Relaxed crystal structures

Li2La2Si3 (Cmcm), relaxed in r2SCAN:
{"group": "Cmcm", "cell": {"a": 4.524, "b": 18.847, "c": 6.929}, "sites": [["Li", "8f", 0, 0.1878, 0.0605], ["La", "4c", 0, 0.3397, 0.25], ["La", "4c", 0, 0.5524, 0.25], ["Si", "4c", 0, 0.7196, 0.25], ["Si", "8f", 0, 0.0563, 0.5779]]}

LaCo5Si3 (Cmcm), relaxed in r2SCAN:
{"group": "Cmcm", "cell": {"a": 3.804, "b": 12, "c": 10.982}, "sites": [["La", "4c", 0, 0.8152, 0.25], ["Co", "4a", 0, 0, 0], ["Co", "8f", 0, 0.5394, 0.1422], ["Co", "8f", 0, 0.1888, 0.0618], ["Si", "4c", 0, 0.0989, 0.25], ["Si", "8f", 0, 0.3712, 0.036]]}

LaNi3Si3 (Pm-3n), relaxed in r2SCAN:
{"group": "Pm-3n", "cell": {"a": 6.228}, "sites": [["La", "2a", 0, 0, 0], ["Ni", "6c", 0.25, 0, 0.5], ["Si", "6d", 0.25, 0.5, 0]]}

LaCu5Si3 (Cmcm), relaxed in r2SCAN:
{"group": "Cmcm", "cell": {"a": 3.847, "b": 11.991, "c": 11.831}, "sites": [["La", "4c", 0, 0.8327, 0.25], ["Cu", "4a", 0, 0, 0], ["Cu", "8f", 0, 0.5537, 0.1488], ["Cu", "8f", 0, 0.1936, 0.062], ["Si", "4c", 0, 0.1174, 0.25], ["Si", "8f", 0, 0.3856, 0.0424]]}

LiLaNi4Si3 (Cmcm), relaxed in r2SCAN:
{"group": "Cmcm", "cell": {"a": 3.923, "b": 12.018, "c": 10.901}, "sites": [["La", "4c", 0, 0.8111, 0.25], ["Li", "4a", 0, 0, 0], ["Ni", "8f", 0, 0.5349, 0.1392], ["Ni", "8f", 0, 0.1845, 0.0654], ["Si", "4c", 0, 0.0897, 0.25], ["Si", "8f", 0, 0.3667, 0.0343]]}

LaNi4Si4 (Cmcm), relaxed in r2SCAN:
{"group": "Cmcm", "cell": {"a": 3.799, "b": 11.781, "c": 11.453}, "sites": [["La", "4c", 0, 0.8204, 0.25], ["Si", "4a", 0, 0, 0], ["Ni", "8f", 0, 0.5382, 0.1413], ["Ni", "8f", 0, 0.1799, 0.0678], ["Si", "4c", 0, 0.099, 0.25], ["Si", "8f", 0, 0.3672, 0.0383]]}
